Relaxed structures: Fm-3m Au(111) on Fddd TiGe2(010)

3 cells of Au(111) on 1 of TiGe2(010), with [11-2] along [100]; the film is strained by +0.2% and −0.4% in the plane and +0.1% along its normal. The learned potential PET-MAD placed the film on the substrate, for up to three pairs of terminations. DFT then relaxed up to 6 Å on each side of the interface, with the rest of the substrate held and the rest of the film rigid, and the same atoms of each slab alone.

The interface (Au15Ge12Ti6), relaxed in r2SCAN+rVV10:
33
Lattice="5.0156 0 0 2.5078 4.3698 0 0 0 38.4" pbc="T T F"
Ge 3.773 2.191 7.596
Ti 0.006 0.001 8.31
Ge 1.263 2.184 8.807
Ge 5.019 4.365 9.417
Ti 3.761 2.184 10.365
Ge 0.002 0 11.038
Ge 6.267 2.185 11.678
Ti 2.507 0.002 12.403
Ge 3.762 2.185 13.136
Ge 0 0 13.866
Ti 1.256 2.184 14.649
Ge 2.512 0 15.262
Ge 3.768 2.184 15.991
Ti 2.514 4.369 16.734
Ge 1.264 2.181 17.477
Ge 5.029 4.365 18.123
Ti 3.768 2.182 18.772
Ge 0.035 0.01 19.424
Au 5.01 4.367 20.793
Au 2.459 2.788 21.35
Au 4.987 1.583 21.367
Au 4.105 0.007 23.613
Au 1.64 1.436 23.665
Au 4.153 2.954 23.657
Au 3.304 1.453 26.012
Au 5.812 2.909 26.012
Au 3.304 4.366 26.012
Au 4.979 1.448 28.386
Au 2.472 2.905 28.386
Au 4.979 4.361 28.386
Au 1.639 1.449 30.818
Au 4.146 2.905 30.818
Au 6.654 4.362 30.818

The strained slab of Fm-3m Au(111) alone (Au15), relaxed in r2SCAN+rVV10:
15
Lattice="5.0156 0 0 2.5078 4.3698 0 0 0 23.04" pbc="T T F"
Au 2.48 0.032 6.788
Au 4.988 1.488 6.788
Au 2.48 2.945 6.788
Au 4.165 0.009 9.182
Au 1.657 1.466 9.182
Au 4.165 2.923 9.182
Au 3.345 1.442 11.527
Au 5.853 2.899 11.527
Au 3.345 4.356 11.527
Au 5.02 1.438 13.901
Au 2.513 2.894 13.901
Au 5.02 4.351 13.901
Au 1.679 1.438 16.333
Au 4.187 2.895 16.333
Au 6.695 4.352 16.333
